Relaxed structures: R3m NiS(02-21) on P21/c XeF3(10-1)

4 cells of NiS(02-21) on 2 of XeF3(10-1), with [10-1-2] along [111]; the film is strained by −0.4% and −4.2% in the plane and +2.4% along its normal. The learned potential PET-MAD placed the film on the substrate, for up to three pairs of terminations. DFT then relaxed up to 6 Å on each side of the interface, with the rest of the substrate held and the rest of the film rigid, and the same atoms of each slab alone.

The strained slab of R3m NiS(02-21) alone (60 Ni and 60 S atoms), relaxed in r2SCAN+rVV10:
120
Lattice="7.2131 8.5985 0 -7.2131 8.5985 0 0 0 25.6" pbc="T T F"
S 2.734 5.037 6.985
S -2.724 7.218 7.008
S 2.421 8.233 7.01
S 1.01 11.521 7
S -0.562 4.682 7.64
Ni 1.09 6.225 7.619
S 5.654 9.651 7.643
S -2.432 11.07 7.629
Ni -0.75 12.501 7.642
S 1.133 15.44 7.636
Ni -4.407 8.255 7.652
Ni 3.427 10.037 7.651
Ni -2.67 5.32 8.119
Ni 3.598 6.686 8.142
Ni -1.908 8.885 8.149
Ni 0.975 9.581 8.122
Ni 1.779 13.247 8.132
Ni -0.023 2.548 8.21
Ni 6.286 7.55 8.182
Ni -4.513 11.81 8.154
S -0.06 7.738 8.647
S -5.421 9.889 8.572
S 3.568 11.993 8.588
S -1.743 14.161 8.567
Ni 0.799 4.535 9.368
Ni -4.658 6.628 9.361
Ni 4.551 8.82 9.382
Ni -1.073 10.907 9.367
S -0.367 2.974 10.334
S 2.639 3.781 10.296
S -2.776 5.901 10.258
S 3.254 7.308 10.263
S 6.309 7.995 10.334
S -2.206 9.362 10.318
S 0.826 10.219 10.254
S 1.43 13.667 10.312
Ni 0.575 0.947 10.617
Ni -2.469 3.668 10.591
Ni 4.181 5.253 10.595
Ni -1.232 7.371 10.632
Ni 1.139 7.989 10.592
Ni -4.286 10.129 10.601
Ni 2.38 11.675 10.618
Ni -0.658 14.391 10.625
S 0.419 5.949 11.108
S -5.018 8.085 11.108
S 4.038 10.241 11.1
S -1.443 12.372 11.095
Ni -4.095 5.007 11.931
Ni 4.922 7.159 11.937
Ni -0.493 9.308 11.929
Ni 1.319 2.867 11.956
S 0.144 1.216 12.83
S -2.245 4.117 12.816
S 3.751 5.516 12.83
S -1.659 7.665 12.83
S 1.361 8.416 12.816
S -4.049 10.566 12.816
S 1.948 11.964 12.83
S -0.442 14.865 12.816
Ni 1.655 6.198 13.144
Ni -3.755 8.347 13.144
Ni 5.261 10.497 13.144
Ni -0.148 12.647 13.144
Ni -0.718 5.606 13.159
Ni -6.128 7.755 13.159
Ni 2.889 9.905 13.159
Ni -2.521 12.055 13.159
S 0.923 4.207 13.694
S -4.487 6.356 13.694
S 4.53 8.506 13.694
S -0.88 10.655 13.694
Ni 0.015 7.55 14.423
Ni -5.395 9.699 14.423
Ni 3.621 11.849 14.423
Ni -1.789 13.998 14.423
S -1.754 2.368 15.351
S -1.148 5.931 15.366
S 1.853 6.667 15.351
S -6.558 8.081 15.366
S -3.557 8.816 15.351
S 2.458 10.23 15.366
S -2.952 12.38 15.366
S 0.05 13.116 15.351
Ni -0.244 3.876 15.722
Ni 2.181 4.473 15.736
Ni -3.229 6.622 15.736
Ni 3.362 8.175 15.722
Ni 5.788 8.772 15.736
Ni -2.048 10.325 15.722
Ni 0.378 10.922 15.736
Ni 1.559 14.624 15.722
S 1.407 2.489 16.095
S 5.013 6.789 16.095
S -0.396 8.938 16.095
S 3.21 13.238 16.095
Ni 0.517 5.774 17.061
Ni -4.893 7.924 17.061
Ni 4.124 10.073 17.061
Ni -1.286 12.223 17.061
Ni 0.282 2.091 17.943
Ni -2.747 4.812 17.908
Ni 3.888 6.39 17.943
Ni -1.522 8.54 17.943
Ni 0.86 9.111 17.908
Ni -4.55 11.261 17.908
Ni 2.085 12.839 17.943
Ni -0.943 15.56 17.908
S -0.691 4.144 17.955
S 2.371 4.895 17.985
S -3.039 7.045 17.985
S 2.916 8.443 17.955
S 5.977 9.194 17.985
S -2.494 10.593 17.955
S 0.568 11.344 17.985
S 1.112 14.892 17.955
S 0.063 7.275 18.592
S -5.347 9.425 18.592
S 3.669 11.575 18.592
S -1.741 13.724 18.592
